Relaxed structures: Pm-3m TaIr3(110) on Cmc21 HfGeTe4(010)

2 cells of TaIr3(110) on 1 of HfGeTe4(010), with [001] along [100]; the film is strained by +2.4% and +0.4% in the plane and −0.5% along its normal. The learned potential PET-MAD placed the film on the substrate, for up to three pairs of terminations. DFT then relaxed up to 6 Å on each side of the interface, with the rest of the substrate held and the rest of the film rigid, and the same atoms of each slab alone.

The interface (6 Ge, 6 Hf, 30 Ir, 10 Ta and 24 Te atoms), relaxed in r2SCAN+rVV10:
76
Lattice="3.9803 0 0 0 11.0356 0 0 0 50.4" pbc="T T F"
Te 0.003 10.693 6.854
Te 0.002 2.099 8.1
Te 1.984 8.017 8.442
Hf 1.988 0.031 8.981
Te 1.99 4.679 10.107
Ge 3.978 7.636 10.206
Ge 1.988 2.111 10.884
Te 3.98 10.209 10.988
Hf 0 5.528 12.108
Te 0 2.525 12.632
Te 1.99 7.589 12.94
Te 1.99 5.193 14.274
Te 1.99 10.711 14.891
Te 1.99 2.071 16.225
Te 0 8.043 16.533
Hf 0 0.01 17.056
Te 0 4.68 18.205
Ge 1.99 7.607 18.279
Ge 0 2.09 18.983
Te 1.99 10.198 19.057
Hf 1.99 5.528 20.206
Te 1.99 2.525 20.729
Te 0 7.589 21.037
Te 0 5.193 22.371
Te 0 10.711 22.988
Te 0 2.071 24.322
Te 1.99 8.043 24.631
Hf 1.99 0.028 25.102
Ge 0 7.497 26.376
Te 1.989 4.795 26.947
Te 0 10.128 26.948
Ge 1.99 1.901 27.427
Hf 3.98 6.101 28.934
Te 0 1.1 29.315
Te 1.99 8.285 29.577
Te 1.991 3.91 30.175
Ir 0 7.927 31.384
Ir 0.001 2.455 31.54
Ir 0 5.237 31.468
Ir 0 10.758 31.538
Ta 1.991 9.368 32.707
Ir 1.991 6.599 32.798
Ir 1.991 1.079 32.864
Ta 1.991 3.839 32.936
Ir 0.001 2.472 34.213
Ir 0.001 5.231 34.207
Ir 0.001 7.982 34.151
Ir 0.001 10.737 34.192
Ta 1.991 1.069 35.517
Ta 1.991 6.623 35.48
Ir 1.991 9.357 35.524
Ir 1.991 3.847 35.58
Ir 0.001 2.466 36.901
Ir 0 5.224 36.905
Ir 0.001 7.984 36.901
Ir 0 10.742 36.905
Ir 1.991 1.086 38.269
Ta 1.991 3.844 38.269
Ir 1.991 6.604 38.269
Ta 1.991 9.362 38.269
Ir 0.001 2.462 39.642
Ir 0.001 5.226 39.641
Ir 0.001 7.98 39.642
Ir 0.001 10.744 39.641
Ta 1.988 1.086 41.008
Ir 1.99 3.844 41.004
Ta 1.988 6.604 41.008
Ir 1.99 9.361 41.004
Ir 3.979 2.479 42.458
Ir 3.98 5.205 42.458
Ir 3.979 7.997 42.458
Ir 3.98 10.723 42.458
Ir 1.988 1.081 43.593
Ta 1.991 3.847 43.559
Ir 1.988 6.598 43.593
Ta 1.991 9.364 43.559

The strained slab of Pm-3m TaIr3(110) alone (30 Ir and 10 Ta atoms), relaxed in r2SCAN+rVV10:
40
Lattice="3.9803 0 0 0 11.0356 0 0 0 25.6" pbc="T T F"
Ir 0.001 2.483 6.803
Ir 0.001 5.169 6.803
Ir 0.001 8.001 6.803
Ir 0.001 10.686 6.803
Ta 1.991 3.826 7.985
Ta 1.991 9.344 7.985
Ir 1.992 1.067 8.059
Ir 1.992 6.584 8.059
Ir 0.002 2.441 9.423
Ir 0.002 5.21 9.424
Ir 0.002 7.959 9.423
Ir 0.002 10.728 9.424
Ta 1.991 1.066 10.749
Ta 1.991 6.584 10.75
Ir 1.992 3.825 10.774
Ir 1.992 9.343 10.774
Ir 0.002 2.446 12.118
Ir 0.001 5.203 12.122
Ir 0.002 7.964 12.118
Ir 0.001 10.721 12.122
Ir 1.991 1.066 13.487
Ta 1.991 3.824 13.487
Ir 1.991 6.584 13.487
Ta 1.991 9.341 13.487
Ir 0.002 2.442 14.86
Ir 0.002 5.205 14.858
Ir 0.002 7.96 14.86
Ir 0.002 10.723 14.858
Ta 1.989 1.066 16.226
Ir 1.99 3.823 16.221
Ta 1.989 6.584 16.226
Ir 1.99 9.341 16.221
Ir 0 2.459 17.675
Ir 0 5.185 17.675
Ir 0 7.977 17.675
Ir 0 10.703 17.675
Ir 1.989 1.06 18.811
Ta 1.992 3.826 18.776
Ir 1.989 6.578 18.811
Ta 1.992 9.344 18.776

The interface (6 Ge, 6 Hf, 30 Ir, 10 Ta and 24 Te atoms), relaxed in r2SCAN+rVV10:
76
Lattice="3.9803 0 0 0 11.0356 0 0 0 50.4" pbc="T T F"
Te 0.003 10.693 6.785
Te 0.002 2.099 8.031
Te 1.984 8.017 8.373
Hf 1.988 0.031 8.912
Te 1.99 4.679 10.038
Ge 3.978 7.636 10.137
Ge 1.988 2.111 10.815
Te 3.98 10.209 10.919
Hf 0 5.528 12.039
Te 0 2.525 12.563
Te 1.99 7.589 12.871
Te 1.99 5.193 14.205
Te 1.99 10.711 14.822
Te 1.99 2.071 16.156
Te 0 8.043 16.464
Hf 0 0.01 16.988
Te 0 4.68 18.136
Ge 1.99 7.607 18.211
Ge 0 2.09 18.914
Te 1.99 10.198 18.988
Hf 1.99 5.528 20.137
Te 1.99 2.525 20.66
Te 0 7.589 20.968
Te 0 5.193 22.302
Te 0 10.711 22.919
Te 0 2.071 24.254
Te 1.99 8.043 24.562
Hf 1.99 11.014 25.048
Te 1.989 4.755 26.379
Ge 0 7.656 26.366
Ge 1.989 2.092 26.835
Te 0 10.24 27.056
Hf 3.979 5.63 28.447
Te 3.978 2.358 28.6
Te 1.989 7.749 29.179
Te 1.988 4.233 30.242
Ta 3.977 2.137 31.632
Ir 3.978 5.059 31.604
Ta 3.977 7.748 31.566
Ir 3.977 10.506 31.719
Ir 1.987 0.913 32.751
Ir 1.987 9.102 32.773
Ir 1.987 3.651 32.943
Ir 1.987 6.4 32.914
Ir 3.977 2.241 34.253
Ta 3.977 5.019 34.294
Ir 3.977 7.774 34.259
Ta 3.977 10.51 34.295
Ir 1.987 0.862 35.613
Ir 1.987 3.611 35.635
Ir 1.987 6.397 35.628
Ir 1.987 9.147 35.59
Ta 3.977 2.241 36.991
Ir 3.977 5.001 36.991
Ta 3.977 7.759 36.991
Ir 3.977 10.519 36.991
Ir 1.987 0.862 38.36
Ir 1.987 3.622 38.355
Ir 1.987 6.379 38.36
Ir 1.987 9.14 38.355
Ir 3.978 2.243 39.73
Ta 3.977 5.003 39.744
Ir 3.978 7.761 39.73
Ta 3.977 10.521 39.744
Ir 1.986 0.862 41.074
Ir 1.988 3.621 41.075
Ir 1.986 6.38 41.074
Ir 1.988 9.139 41.075
Ir 3.98 5.003 42.424
Ir 3.98 10.521 42.424
Ta 3.979 2.246 42.538
Ta 3.979 7.764 42.538
Ir 1.99 0.896 43.689
Ir 1.987 3.594 43.688
Ir 1.99 6.414 43.689
Ir 1.987 9.112 43.688

The strained slab of Pm-3m TaIr3(110) alone (30 Ir and 10 Ta atoms), relaxed in r2SCAN+rVV10:
40
Lattice="3.9803 0 0 0 11.0356 0 0 0 25.6" pbc="T T F"
Ta 3.975 2.224 6.847
Ir 3.975 4.982 6.817
Ta 3.975 7.741 6.847
Ir 3.975 10.5 6.817
Ir 1.985 0.858 7.92
Ir 1.985 3.588 7.92
Ir 1.985 6.376 7.92
Ir 1.985 9.105 7.92
Ir 3.975 2.223 9.377
Ta 3.975 4.982 9.406
Ir 3.975 7.741 9.377
Ta 3.975 10.5 9.406
Ir 1.985 0.845 10.739
Ir 1.985 3.602 10.738
Ir 1.985 6.362 10.739
Ir 1.985 9.12 10.738
Ta 3.975 2.222 12.114
Ir 3.975 4.982 12.114
Ta 3.975 7.74 12.114
Ir 3.975 10.5 12.114
Ir 1.985 0.843 13.482
Ir 1.985 3.603 13.478
Ir 1.985 6.361 13.482
Ir 1.985 9.121 13.478
Ir 3.976 2.225 14.853
Ta 3.975 4.984 14.867
Ir 3.976 7.743 14.853
Ta 3.975 10.502 14.867
Ir 1.984 0.844 16.197
Ir 1.986 3.603 16.198
Ir 1.984 6.362 16.197
Ir 1.986 9.121 16.198
Ir 3.978 4.985 17.547
Ir 3.978 10.502 17.547
Ta 3.977 2.228 17.66
Ta 3.977 7.746 17.66
Ir 1.988 0.878 18.811
Ir 1.985 3.576 18.811
Ir 1.988 6.396 18.811
Ir 1.985 9.094 18.811
